Relaxed structures from a DFT study of Ag substituting for Si at the (011) twin boundary in C54 TiSi2

They can include metastable forms and reference structures, such as a clean host or a free molecule. Learned potentials proposed many of the starting structures, and made any amorphous part.

A periodic cell (1 Ag, 63 Si and 32 Ti atoms), relaxed in r2SCAN:
96
Lattice="9.5577 0 0 4.7789 8.228 8.5215 4.7789 -8.228 8.5215" pbc="T T T"
Si 3.579 -0.714 2.133
Si 8.359 -0.716 2.123
Si 5.968 0.72 2.125
Si 10.745 0.722 2.124
Si 4.781 -2.787 4.248
Si 9.531 -2.764 4.197
Si 7.16 -1.334 4.248
Si 11.922 -1.374 4.266
Ti 4.777 -0.001 4.261
Ti 9.552 0.009 4.259
Si 7.164 1.341 4.261
Si 11.942 1.334 4.258
Si 4.774 2.775 4.267
Si 9.552 2.781 4.26
Ti 7.17 4.12 4.273
Ti 11.94 4.112 4.271
Si 8.402 -4.817 6.396
Si 13.102 -4.817 6.382
Si 5.972 -3.397 6.389
Ag 10.748 -3.389 6.39
Ti 3.624 -2.032 6.391
Ti 8.319 -2.032 6.383
Si 5.974 -0.7 6.388
Si 10.75 -0.711 6.389
Si 8.366 0.729 6.392
Si 13.136 0.729 6.387
Ti 5.972 2.057 6.388
Ti 10.751 2.065 6.388
Si 3.583 3.394 6.39
Si 8.363 3.394 6.388
Si 5.972 4.832 6.389
Si 10.751 4.836 6.39
Ti 8.36 6.165 6.385
Ti 13.14 6.165 6.391
Si 9.55 -6.902 8.528
Si 14.33 -6.893 8.516
Si 7.16 -5.457 8.519
Si 11.925 -5.434 8.513
Ti 14.336 -4.121 8.526
Si 7.165 -2.788 8.529
Si 9.577 -1.375 8.511
Si 4.782 -1.334 8.529
Ti 7.168 -0.001 8.52
Ti 11.949 0.009 8.52
Si 4.781 1.342 8.516
Si 9.561 1.335 8.518
Si 7.168 2.776 8.511
Si 11.949 2.781 8.518
Ti 4.774 4.12 8.507
Ti 9.563 4.113 8.509
Si 7.17 5.448 8.506
Si 11.943 5.453 8.514
Si 9.549 6.89 8.516
Si 14.329 6.899 8.512
Ti 7.162 8.224 8.52
Ti 9.515 -4.139 8.624
Si 11.975 -2.764 8.58
Ti 13.137 -6.172 10.649
Si 8.368 -0.713 10.644
Ti 8.362 2.065 10.645
Ti 13.143 2.056 10.649
Si 5.962 3.398 10.615
Si 10.755 3.391 10.64
Si 8.378 4.846 10.614
Si 13.133 4.833 10.634
Ti 5.975 6.173 10.624
Ti 10.75 6.175 10.64
Ti 8.36 -6.162 10.653
Si 10.763 -4.831 10.685
Si 15.528 -4.837 10.658
Si 8.343 -3.381 10.686
Si 13.146 -3.395 10.666
Ti 10.747 -2.057 10.673
Ti 15.53 -2.052 10.657
Si 13.144 -0.716 10.654
Si 5.975 0.722 10.654
Si 10.755 0.722 10.654
Ti 7.208 4.09 12.679
Si 9.555 -2.781 12.793
Si 14.339 -2.775 12.784
Si 7.172 -1.339 12.784
Si 11.949 -1.331 12.786
Ti 9.561 -0.004 12.781
Ti 14.342 0 12.787
Si 7.174 1.326 12.771
Si 11.952 1.336 12.782
Si 9.561 2.77 12.78
Si 14.354 2.795 12.787
Ti 11.945 4.107 12.777
Si 10.752 -0.72 14.909
Si 15.531 -0.748 14.91
Si 8.364 0.717 14.907
Si 13.136 0.717 14.914
Ti 15.53 1.99 14.91
Ti 10.751 2.058 14.909
Ti 16.718 0 17.035

A periodic cell (1 Ag, 127 Si and 64 Ti atoms), relaxed in r2SCAN with the first 40 atoms held:
192
Lattice="9.5577 5.9227 0 -9.5577 5.9227 0 0 0 23.9105" pbc="T T T"
Ti -0.637 1.711 0
Ti -4.143 4.672 0
Ti 0.637 4.673 0
Ti 5.416 4.672 0
Ti -5.416 7.634 0
Ti -0.637 7.634 0
Ti 4.142 7.634 0
Ti 0.637 10.595 0
Si -3 2.649 1.154
Si 1.779 2.649 1.154
Si -6.558 5.611 1.154
Si -1.779 5.611 1.154
Si 3 5.611 1.154
Si 7.779 5.611 1.154
Si -3 8.572 1.154
Si 1.779 8.572 1.154
Si 0.604 0.649 1.992
Si -5.383 3.61 1.992
Si -0.604 3.61 1.992
Si 4.175 3.611 1.992
Si -4.175 6.572 1.992
Si 0.604 6.572 1.992
Si 5.383 6.572 1.992
Si -0.604 9.533 1.992
Si 0.604 0.649 21.918
Si -5.383 3.61 21.918
Si -0.604 3.61 21.918
Si 4.175 3.611 21.918
Si -4.175 6.572 21.918
Si 0.604 6.572 21.918
Si 5.383 6.572 21.918
Si -0.604 9.533 21.918
Si -3 2.649 22.756
Si 1.779 2.649 22.756
Si -6.558 5.611 22.756
Si -1.779 5.611 22.756
Si 3 5.611 22.756
Si 7.779 5.611 22.756
Si -3 8.572 22.756
Si 1.779 8.572 22.756
Ti -1.776 1.575 3.021
Ti -3.001 4.536 3.024
Ti 1.779 4.536 3.025
Ti 6.559 4.534 3.027
Ti -6.556 7.497 3.026
Ti -1.78 7.497 3.026
Ti 3 7.497 3.025
Ti 1.778 10.457 3.024
Si 0.591 2.508 3.971
Si -5.368 5.466 3.974
Si -0.591 5.469 3.975
Si 4.186 5.469 3.973
Si -4.188 8.428 3.981
Si 0.588 8.429 3.978
Si 5.37 8.431 3.972
Si -0.591 11.387 3.973
Si -1.79 3.52 5.013
Si 2.993 3.519 5.019
Si -7.772 6.478 5.016
Si -2.989 6.481 5.021
Si 1.788 6.479 5.02
Si 6.568 6.486 5.009
Si -1.793 9.431 5.024
Si 2.991 9.444 5.017
Ti -0.592 1.485 5.963
Ti -4.183 4.44 5.971
Ti 0.595 4.438 5.969
Ti 5.378 4.45 5.962
Ti -5.378 7.394 5.974
Ti -0.594 7.401 5.983
Ti 4.18 7.406 5.963
Ti 0.599 10.36 5.969
Si -2.988 2.402 6.92
Si 1.785 2.402 6.924
Si -6.57 5.355 6.925
Si -1.787 5.36 6.928
Si 2.992 5.36 6.928
Si 7.782 5.372 6.901
Si 1.793 8.323 6.929
Si -3.008 8.34 6.971
Si 5.361 6.393 7.948
Si 0.579 0.446 7.967
Si -5.371 3.407 7.965
Si -0.586 3.406 7.968
Si 4.184 3.437 7.961
Si -4.188 6.364 7.974
Si 0.611 6.368 7.971
Si -0.587 9.347 7.978
Ti -1.78 1.378 8.918
Ti -2.996 4.325 8.912
Ti 1.78 4.335 8.938
Ti 6.59 4.424 8.879
Ti -6.601 7.284 8.904
Ti -1.737 7.279 8.917
Ti 3.001 7.303 8.928
Ti 1.778 10.267 8.929
Si 0.61 2.295 9.97
Si -0.583 5.249 9.962
Si -5.355 5.289 9.98
Si 4.199 5.258 9.953
Ag -4.162 8.172 9.996
Si 0.604 8.226 9.967
Si 5.377 8.23 9.968
Si -0.603 11.186 9.965
Si 3.084 3.248 10.794
Si -1.779 3.262 10.807
Si -2.927 6.124 10.824
Si -7.785 6.221 10.82
Si 1.789 6.223 10.807
Si 6.563 6.244 10.812
Si -1.827 9.189 10.797
Si 3.005 9.193 10.803
Ti -0.637 1.239 11.966
Ti -4.152 4.181 11.98
Ti 0.638 4.194 11.959
Ti 5.419 4.258 12.007
Ti -0.623 7.156 11.967
Ti 4.142 7.162 11.968
Ti 0.624 10.11 11.961
Ti -5.495 7.072 12.081
Si -1.786 3.262 13.12
Si 2.998 3.267 13.119
Si -7.82 6.209 13.134
Si -3.017 6.206 13.124
Si 1.776 6.222 13.116
Si 6.563 6.245 13.124
Si -1.785 9.182 13.108
Si 2.981 9.177 13.116
Si 0.592 2.303 13.965
Si -5.39 5.221 14
Si -0.606 5.257 13.956
Si 4.165 5.274 13.968
Si -4.176 8.229 13.955
Si 0.595 8.218 13.963
Si 5.37 8.222 13.973
Si -0.621 11.176 13.957
Ti -1.782 1.38 14.999
Ti -3.004 4.331 15.002
Ti 1.775 4.337 14.994
Ti 6.552 4.339 14.99
Ti -6.561 7.295 14.98
Ti -1.784 7.296 14.986
Ti 2.992 7.298 14.998
Ti 1.768 10.249 15.001
Si 0.582 0.439 15.94
Si -0.595 3.406 15.946
Si 4.185 3.399 15.947
Si 0.584 6.365 15.944
Si 5.365 6.368 15.949
Si -0.595 9.325 15.945
Si -5.375 3.397 15.956
Si -4.187 6.363 15.951
Si -2.996 2.394 16.991
Si 1.786 2.389 16.983
Si -6.57 5.352 16.988
Si -1.79 5.354 16.989
Si 2.988 5.352 16.989
Si 7.766 5.352 16.989
Si -2.993 8.318 16.985
Si 1.782 8.313 16.991
Ti -0.598 1.471 17.941
Ti -4.185 4.436 17.943
Ti 0.595 4.435 17.938
Ti 5.372 4.437 17.939
Ti -5.376 7.392 17.943
Ti -0.599 7.393 17.943
Ti 4.179 7.39 17.947
Ti 0.593 10.36 17.938
Si -1.787 3.514 18.895
Si 2.991 3.514 18.893
Si -7.771 6.479 18.891
Si -2.992 6.478 18.893
Si 1.785 6.475 18.894
Si 6.565 6.477 18.893
Si -1.789 9.437 18.893
Si 2.99 9.436 18.895
Si 0.59 2.502 19.935
Si -5.371 5.465 19.936
Si -0.59 5.464 19.936
Si 4.188 5.463 19.936
Si -4.189 8.427 19.935
Si 0.589 8.427 19.934
Si 5.369 8.426 19.937
Si -0.591 11.387 19.936
Ti -1.778 1.573 20.885
Ti -3.001 4.532 20.887
Ti 1.778 4.531 20.887
Ti 6.557 4.532 20.887
Ti -6.557 7.496 20.884
Ti -1.778 7.495 20.885
Ti 3 7.495 20.885
Ti 1.777 10.455 20.887

A periodic cell (1 Ag, 127 Si and 64 Ti atoms), relaxed in r2SCAN with the first 40 atoms held:
192
Lattice="9.5577 5.9227 0 -9.5577 5.9227 0 0 0 23.9105" pbc="T T T"
Ti -0.637 1.711 0
Ti -4.143 4.672 0
Ti 0.637 4.673 0
Ti 5.416 4.672 0
Ti -5.416 7.634 0
Ti -0.637 7.634 0
Ti 4.142 7.634 0
Ti 0.637 10.595 0
Si -3 2.649 1.154
Si 1.779 2.649 1.154
Si -6.558 5.611 1.154
Si -1.779 5.611 1.154
Si 3 5.611 1.154
Si 7.779 5.611 1.154
Si -3 8.572 1.154
Si 1.779 8.572 1.154
Si 0.604 0.649 1.992
Si -5.383 3.61 1.992
Si -0.604 3.61 1.992
Si 4.175 3.611 1.992
Si -4.175 6.572 1.992
Si 0.604 6.572 1.992
Si 5.383 6.572 1.992
Si -0.604 9.533 1.992
Si 0.604 0.649 21.918
Si -5.383 3.61 21.918
Si -0.604 3.61 21.918
Si 4.175 3.611 21.918
Si -4.175 6.572 21.918
Si 0.604 6.572 21.918
Si 5.383 6.572 21.918
Si -0.604 9.533 21.918
Si -3 2.649 22.756
Si 1.779 2.649 22.756
Si -6.558 5.611 22.756
Si -1.779 5.611 22.756
Si 3 5.611 22.756
Si 7.779 5.611 22.756
Si -3 8.572 22.756
Si 1.779 8.572 22.756
Ti -1.778 1.573 3.021
Ti -3.003 4.534 3.019
Ti 1.778 4.537 3.026
Ti 6.557 4.535 3.025
Ti -6.558 7.497 3.026
Ti -1.78 7.497 3.024
Ti 2.998 7.496 3.027
Ti 1.775 10.456 3.024
Si 0.591 2.506 3.971
Si -5.373 5.465 3.968
Si -0.594 5.466 3.971
Si 4.188 5.466 3.974
Si -4.191 8.431 3.979
Si 0.582 8.429 3.98
Si 5.367 8.432 3.973
Si -0.59 11.392 3.976
Si -1.792 3.518 5.007
Si 2.988 3.517 5.022
Si -7.775 6.477 5.019
Si -2.998 6.474 5.011
Si 1.781 6.482 5.023
Si 6.564 6.485 5.009
Si -1.789 9.441 5.022
Si 2.981 9.445 5.02
Ti -0.594 1.485 5.962
Ti -4.192 4.439 5.965
Ti 0.594 4.435 5.966
Ti 5.373 4.449 5.981
Ti -5.383 7.395 5.968
Ti -0.607 7.395 5.979
Ti 4.172 7.41 5.963
Ti 0.586 10.361 5.984
Si -2.996 2.409 6.912
Si 1.788 2.398 6.928
Si -1.795 5.336 6.9
Si -6.573 5.357 6.929
Si 2.983 5.365 6.925
Si 7.775 5.389 6.912
Si -3.002 8.318 6.912
Si 1.78 8.321 6.928
Si 0.588 0.457 7.968
Si -5.371 3.412 7.971
Si -0.585 3.412 7.961
Si 4.178 3.41 7.972
Si -4.202 6.372 7.97
Si 0.595 6.367 7.969
Si 5.353 6.409 7.954
Si -0.628 9.348 8.027
Ti 6.51 4.393 8.832
Ti -1.785 7.231 8.845
Ti -1.789 1.408 8.908
Ti -3 4.343 8.918
Ti 1.78 4.334 8.92
Ti -6.556 7.306 8.929
Ti 2.986 7.311 8.927
Ti 1.775 10.257 8.923
Si 4.173 5.269 9.943
Si -0.582 11.244 9.908
Si 0.602 2.307 9.964
Si -5.381 5.261 9.961
Si -0.595 5.256 9.962
Si -4.136 8.236 9.965
Si 0.562 8.2 9.971
Si 5.384 8.222 9.967
Si -1.781 3.268 10.804
Si 3.008 3.275 10.803
Si -7.779 6.222 10.8
Si -2.975 6.23 10.804
Si 1.787 6.215 10.804
Si 6.591 6.19 10.787
Si 2.995 9.188 10.805
Ag -1.819 9.189 10.859
Ti -0.636 1.24 11.959
Ti -4.144 4.202 11.959
Ti 0.633 4.203 11.964
Ti 5.363 4.235 11.979
Ti -0.602 7.058 12.036
Ti -5.414 7.159 11.954
Ti 4.143 7.152 11.961
Ti 0.639 10.125 11.972
Si -1.786 3.256 13.114
Si 2.997 3.266 13.115
Si -7.775 6.231 13.113
Si -3.001 6.232 13.119
Si 1.8 6.207 13.122
Si 6.57 6.225 13.105
Si 3.006 9.186 13.113
Si -1.67 9.155 13.23
Si 0.599 2.3 13.96
Si -0.595 5.228 13.989
Si -5.381 5.262 13.955
Si 4.17 5.267 13.974
Si -4.161 8.228 13.951
Si 0.622 8.199 13.983
Si 5.387 8.218 13.955
Si -0.595 11.213 13.963
Ti -1.782 1.381 14.996
Ti -2.996 4.334 14.994
Ti 1.784 4.324 15.005
Ti 6.559 4.341 14.992
Ti -6.557 7.301 14.99
Ti -1.769 7.268 15.021
Ti 3.005 7.305 14.996
Ti 1.787 10.259 14.993
Si 0.593 0.441 15.945
Si -5.361 3.408 15.945
Si 4.193 3.398 15.947
Si -4.19 6.364 15.945
Si 5.373 6.376 15.944
Si -0.584 9.317 15.948
Si -0.587 3.397 15.955
Si 0.605 6.356 15.955
Si -2.988 2.395 16.991
Si 1.792 2.391 16.991
Si -1.784 5.346 16.995
Si -6.564 5.352 16.988
Si 2.996 5.352 16.992
Si 7.774 5.353 16.985
Si -2.992 8.316 16.987
Si 1.795 8.318 16.993
Ti -0.593 1.466 17.944
Ti -4.18 4.436 17.942
Ti 0.601 4.432 17.944
Ti 5.378 4.438 17.938
Ti -5.372 7.393 17.943
Ti -0.594 7.393 17.942
Ti 4.185 7.395 17.943
Ti 0.599 10.36 17.94
Si -1.783 3.51 18.899
Si 2.994 3.512 18.895
Si -7.768 6.476 18.893
Si -2.99 6.477 18.893
Si 1.791 6.476 18.893
Si 6.57 6.477 18.892
Si -1.784 9.438 18.893
Si 2.995 9.438 18.895
Si 0.593 2.501 19.937
Si -5.367 5.466 19.937
Si -0.59 5.464 19.936
Si 4.191 5.465 19.936
Si -4.187 8.428 19.935
Si 0.592 8.427 19.935
Si 5.371 8.425 19.937
Si -0.589 11.387 19.936
Ti -1.777 1.572 20.886
Ti -3 4.532 20.888
Ti 1.779 4.532 20.887
Ti 6.559 4.532 20.887
Ti -6.555 7.496 20.885
Ti -1.777 7.496 20.885
Ti 3.003 7.495 20.886
Ti 1.779 10.454 20.888

A periodic cell (128 Si and 64 Ti atoms), relaxed in r2SCAN with the first 40 atoms held:
192
Lattice="9.5577 5.9227 0 -9.5577 5.9227 0 0 0 23.9105" pbc="T T T"
Ti -0.637 1.711 0
Ti -4.143 4.672 0
Ti 0.637 4.673 0
Ti 5.416 4.672 0
Ti -5.416 7.634 0
Ti -0.637 7.634 0
Ti 4.142 7.634 0
Ti 0.637 10.595 0
Si -3 2.649 1.154
Si 1.779 2.649 1.154
Si -6.558 5.611 1.154
Si -1.779 5.611 1.154
Si 3 5.611 1.154
Si 7.779 5.611 1.154
Si -3 8.572 1.154
Si 1.779 8.572 1.154
Si 0.604 0.649 1.992
Si -5.383 3.61 1.992
Si -0.604 3.61 1.992
Si 4.175 3.611 1.992
Si -4.175 6.572 1.992
Si 0.604 6.572 1.992
Si 5.383 6.572 1.992
Si -0.604 9.533 1.992
Si 0.604 0.649 21.918
Si -5.383 3.61 21.918
Si -0.604 3.61 21.918
Si 4.175 3.611 21.918
Si -4.175 6.572 21.918
Si 0.604 6.572 21.918
Si 5.383 6.572 21.918
Si -0.604 9.533 21.918
Si -3 2.649 22.756
Si 1.779 2.649 22.756
Si -6.558 5.611 22.756
Si -1.779 5.611 22.756
Si 3 5.611 22.756
Si 7.779 5.611 22.756
Si -3 8.572 22.756
Si 1.779 8.572 22.756
Ti -1.779 1.575 3.028
Ti -3 4.535 3.027
Ti 1.779 4.535 3.028
Ti 6.558 4.535 3.028
Ti -6.558 7.497 3.028
Ti -1.779 7.497 3.028
Ti 3 7.497 3.028
Ti 1.779 10.457 3.027
Si 0.589 2.506 3.98
Si -5.369 5.467 3.978
Si -0.59 5.467 3.978
Si 4.189 5.467 3.978
Si -4.19 8.429 3.98
Si 0.589 8.429 3.98
Si 5.368 8.429 3.98
Si -0.59 11.39 3.978
Si -1.789 3.519 5.023
Si 2.99 3.519 5.023
Si -7.77 6.48 5.023
Si -2.992 6.48 5.023
Si 1.787 6.48 5.023
Si 6.566 6.48 5.023
Si -1.789 9.442 5.023
Si 2.99 9.442 5.023
Ti -0.597 1.477 5.977
Ti -4.184 4.44 5.978
Ti 0.594 4.44 5.978
Ti 5.373 4.44 5.978
Ti -5.376 7.4 5.977
Ti -0.597 7.4 5.977
Ti 4.182 7.4 5.977
Ti 0.594 10.363 5.978
Si -2.993 2.398 6.931
Si 1.786 2.399 6.931
Si -6.569 5.36 6.932
Si -1.79 5.36 6.932
Si 2.989 5.361 6.932
Si 7.768 5.36 6.932
Si -2.993 8.321 6.932
Si 1.786 8.321 6.931
Si 0.588 0.451 7.976
Si -5.371 3.412 7.975
Si -0.592 3.412 7.975
Si 4.187 3.412 7.975
Si -4.191 6.374 7.977
Si 0.588 6.373 7.977
Si 5.366 6.374 7.977
Si -0.592 9.335 7.975
Ti -1.781 1.383 8.928
Ti -3.002 4.343 8.927
Ti 1.776 4.343 8.927
Ti 6.555 4.343 8.927
Ti -6.56 7.306 8.928
Ti -1.781 7.306 8.928
Ti 2.998 7.306 8.928
Ti 1.776 10.266 8.927
Si 0.6 2.306 9.961
Si -5.385 5.267 9.961
Si -0.606 5.267 9.961
Si 4.173 5.267 9.961
Si -4.178 8.229 9.961
Si 0.601 8.229 9.961
Si 5.379 8.229 9.961
Si -0.606 11.19 9.961
Si -1.782 3.269 10.802
Si 2.997 3.269 10.803
Si -7.781 6.231 10.802
Si -3.002 6.23 10.802
Si 1.777 6.23 10.802
Si 6.556 6.23 10.802
Si -1.782 9.192 10.803
Si 2.997 9.192 10.802
Ti -0.639 1.244 11.957
Ti -4.145 4.206 11.956
Ti 0.634 4.206 11.956
Ti 5.413 4.206 11.956
Ti -5.418 7.167 11.957
Ti -0.639 7.167 11.957
Ti 4.139 7.167 11.957
Ti 0.634 10.129 11.956
Si -1.781 3.27 13.11
Si 2.998 3.27 13.11
Si -7.781 6.23 13.11
Si -3.002 6.229 13.11
Si 1.777 6.229 13.11
Si 6.556 6.229 13.11
Si -1.781 9.193 13.11
Si 2.998 9.193 13.11
Si -5.386 5.269 13.95
Si -0.607 5.269 13.95
Si 4.172 5.269 13.95
Si -0.607 11.191 13.95
Si 0.601 2.307 13.951
Si -4.178 8.229 13.951
Si 0.601 8.229 13.951
Si 5.38 8.229 13.951
Ti -1.782 1.385 14.982
Ti -3.003 4.343 14.985
Ti 1.776 4.343 14.985
Ti 6.555 4.343 14.985
Ti -6.56 7.307 14.982
Ti -1.781 7.307 14.982
Ti 2.997 7.307 14.982
Ti 1.776 10.266 14.985
Si 0.587 0.451 15.936
Si -5.371 3.411 15.937
Si -0.592 3.411 15.937
Si 4.187 3.411 15.937
Si -4.192 6.373 15.936
Si 0.587 6.373 15.936
Si 5.366 6.374 15.936
Si -0.592 9.334 15.936
Si -2.993 2.399 16.979
Si 1.785 2.399 16.979
Si -6.569 5.359 16.98
Si -1.79 5.359 16.98
Si 2.989 5.359 16.98
Si 7.768 5.359 16.98
Si -2.993 8.322 16.979
Si 1.786 8.322 16.979
Ti -0.597 1.476 17.936
Ti -4.185 4.442 17.932
Ti 0.594 4.442 17.932
Ti 5.373 4.443 17.932
Ti -5.376 7.399 17.936
Ti -0.597 7.399 17.936
Ti 4.182 7.399 17.936
Ti 0.594 10.365 17.932
Si -1.788 3.519 18.888
Si 2.99 3.519 18.888
Si -7.771 6.482 18.887
Si -2.992 6.482 18.887
Si 1.787 6.482 18.887
Si 6.566 6.482 18.887
Si -1.788 9.442 18.888
Si 2.99 9.442 18.888
Si 0.589 2.507 19.931
Si -5.369 5.468 19.931
Si -0.59 5.468 19.932
Si 4.189 5.468 19.931
Si -4.19 8.43 19.931
Si 0.589 8.43 19.931
Si 5.368 8.43 19.931
Si -0.59 11.39 19.931
Ti -1.779 1.575 20.882
Ti -3 4.534 20.885
Ti 1.778 4.534 20.885
Ti 6.557 4.534 20.885
Ti -6.557 7.498 20.882
Ti -1.779 7.498 20.882
Ti 3 7.498 20.882
Ti 1.778 10.457 20.885

A slab (128 Si and 64 Ti atoms), relaxed in r2SCAN with the first 40 atoms held:
192
Lattice="9.5577 5.9227 0 -9.5577 5.9227 0 0 0 36.36" pbc="T T F"
Si 0.636 0.672 14.702
Si -5.348 3.63 14.705
Si -0.57 3.63 14.705
Si 4.209 3.63 14.705
Si -4.143 6.595 14.702
Si 0.636 6.595 14.702
Si 5.415 6.595 14.702
Si -0.569 9.553 14.705
Si -2.964 2.669 15.547
Si 1.815 2.669 15.547
Si -6.527 5.633 15.548
Si -1.748 5.633 15.548
Si 3.031 5.633 15.548
Si 7.81 5.633 15.548
Si -2.964 8.592 15.547
Si 1.815 8.592 15.547
Ti -0.604 1.733 16.701
Ti -4.108 4.692 16.7
Ti 0.671 4.692 16.7
Ti 5.45 4.692 16.7
Ti -5.382 7.655 16.701
Ti -0.604 7.655 16.701
Ti 4.175 7.655 16.701
Ti 0.671 10.614 16.7
Si -2.963 2.673 17.856
Si 1.816 2.673 17.856
Si -6.526 5.635 17.856
Si -1.747 5.635 17.856
Si 3.032 5.635 17.856
Si 7.811 5.635 17.856
Si -2.963 8.596 17.856
Si 1.816 8.596 17.856
Si 0.637 0.671 18.694
Si -5.348 3.632 18.695
Si -0.569 3.632 18.695
Si 4.21 3.632 18.695
Si -4.142 6.594 18.694
Si 0.637 6.594 18.694
Si 5.416 6.594 18.694
Si -0.569 9.555 18.695
Si -0.213 3.078 6.499
Si 4.565 3.078 6.499
Si -0.213 9 6.499
Si 4.565 9.001 6.499
Si -5.43 5.34 6.906
Si -0.651 5.34 6.906
Si 4.128 5.34 6.906
Si -0.651 11.263 6.906
Ti -2.951 4.286 7.747
Ti 1.829 4.286 7.747
Ti 6.607 4.286 7.747
Ti 1.828 10.209 7.747
Ti -1.768 1.414 7.801
Ti -6.547 7.336 7.801
Ti -1.768 7.336 7.801
Ti 3.011 7.336 7.801
Si -8.89 6.335 8.734
Si -4.111 6.335 8.734
Si 0.668 6.335 8.734
Si 5.447 6.336 8.734
Si -5.333 3.397 8.818
Si -0.554 3.397 8.818
Si 4.225 3.397 8.818
Si -0.554 9.319 8.818
Si -2.967 2.441 9.727
Si 1.812 2.441 9.727
Si -6.502 5.354 9.726
Si -1.723 5.354 9.726
Si 3.056 5.355 9.726
Si 7.835 5.354 9.726
Si -2.967 8.364 9.727
Si 1.812 8.364 9.728
Ti -0.564 1.477 10.704
Ti -4.131 4.471 10.728
Ti 0.648 4.471 10.728
Ti 5.427 4.471 10.728
Ti -5.343 7.4 10.704
Ti -0.564 7.4 10.704
Ti 4.215 7.4 10.704
Ti 0.648 10.394 10.728
Si -1.753 3.527 11.686
Si 3.026 3.527 11.686
Si -7.726 6.507 11.669
Si -2.947 6.507 11.669
Si 1.832 6.507 11.669
Si 6.61 6.507 11.669
Si -1.753 9.45 11.686
Si 3.026 9.45 11.686
Si 0.622 2.518 12.719
Si -5.333 5.481 12.723
Si -0.554 5.481 12.724
Si 4.225 5.481 12.724
Si -4.157 8.44 12.719
Si 0.622 8.44 12.719
Si 5.401 8.44 12.719
Si -0.554 11.403 12.723
Ti -1.749 1.593 13.671
Ti -2.965 4.554 13.672
Ti 1.814 4.554 13.672
Ti 6.593 4.554 13.672
Ti -6.528 7.516 13.671
Ti -1.749 7.516 13.671
Ti 3.03 7.516 13.671
Ti 1.814 10.476 13.672
Ti -1.744 1.595 19.729
Ti -2.966 4.557 19.727
Ti 1.812 4.557 19.727
Ti 6.591 4.557 19.727
Ti -6.523 7.518 19.729
Ti -1.744 7.518 19.729
Ti 3.034 7.518 19.729
Ti 1.813 10.479 19.727
Si 0.624 2.529 20.683
Si -5.334 5.488 20.681
Si -0.555 5.488 20.681
Si 4.223 5.488 20.681
Si -4.155 8.452 20.683
Si 0.624 8.452 20.683
Si 5.403 8.452 20.683
Si -0.555 11.411 20.681
Si -1.756 3.541 21.724
Si 3.023 3.541 21.724
Si -7.737 6.497 21.721
Si -2.958 6.497 21.721
Si 1.821 6.497 21.721
Si 6.6 6.497 21.721
Si -1.756 9.463 21.724
Si 3.023 9.463 21.724
Ti -0.562 1.498 22.678
Ti -4.153 4.46 22.681
Ti 0.626 4.46 22.681
Ti 5.405 4.46 22.681
Ti -5.341 7.421 22.678
Ti -0.562 7.421 22.678
Ti 4.217 7.42 22.678
Ti 0.626 10.383 22.681
Si -2.954 2.422 23.634
Si 1.825 2.422 23.634
Si -6.538 5.382 23.639
Si -1.76 5.382 23.639
Si 3.019 5.382 23.639
Si 7.798 5.382 23.639
Si -2.954 8.345 23.634
Si 1.825 8.345 23.634
Si 0.633 0.457 24.667
Si -5.336 3.437 24.684
Si -0.557 3.437 24.684
Si 4.222 3.437 24.684
Si -4.146 6.379 24.668
Si 0.633 6.379 24.667
Si 5.412 6.379 24.667
Si -0.557 9.36 24.684
Ti -1.743 1.41 25.63
Ti -6.522 7.332 25.63
Ti -1.743 7.333 25.631
Ti 3.036 7.333 25.63
Ti -2.955 4.34 25.654
Ti 1.823 4.34 25.654
Ti 6.602 4.34 25.654
Ti 1.823 10.263 25.654
Si 0.664 2.295 26.633
Si -5.355 5.305 26.632
Si -0.576 5.305 26.633
Si 4.202 5.305 26.632
Si -4.115 8.217 26.633
Si 0.664 8.217 26.633
Si 5.443 8.217 26.633
Si -0.577 11.228 26.632
Si -7.724 6.26 27.54
Si -2.945 6.259 27.54
Si 1.834 6.26 27.54
Si 6.613 6.259 27.54
Si -1.721 3.276 27.624
Si 3.057 3.275 27.623
Si -1.722 9.198 27.624
Si 3.057 9.198 27.623
Ti -0.564 1.226 28.611
Ti -4.159 4.274 28.557
Ti 0.622 4.274 28.557
Ti 5.398 4.275 28.557
Ti -5.343 7.148 28.611
Ti -0.564 7.148 28.611
Ti 4.214 7.148 28.61
Ti 0.621 10.197 28.557
Si -3.043 2.277 29.451
Si 1.738 2.277 29.452
Si -3.043 8.2 29.452
Si 1.737 8.2 29.452
Si -7.384 5.939 29.859
Si -2.606 5.939 29.86
Si 2.173 5.939 29.86
Si 6.953 5.939 29.859
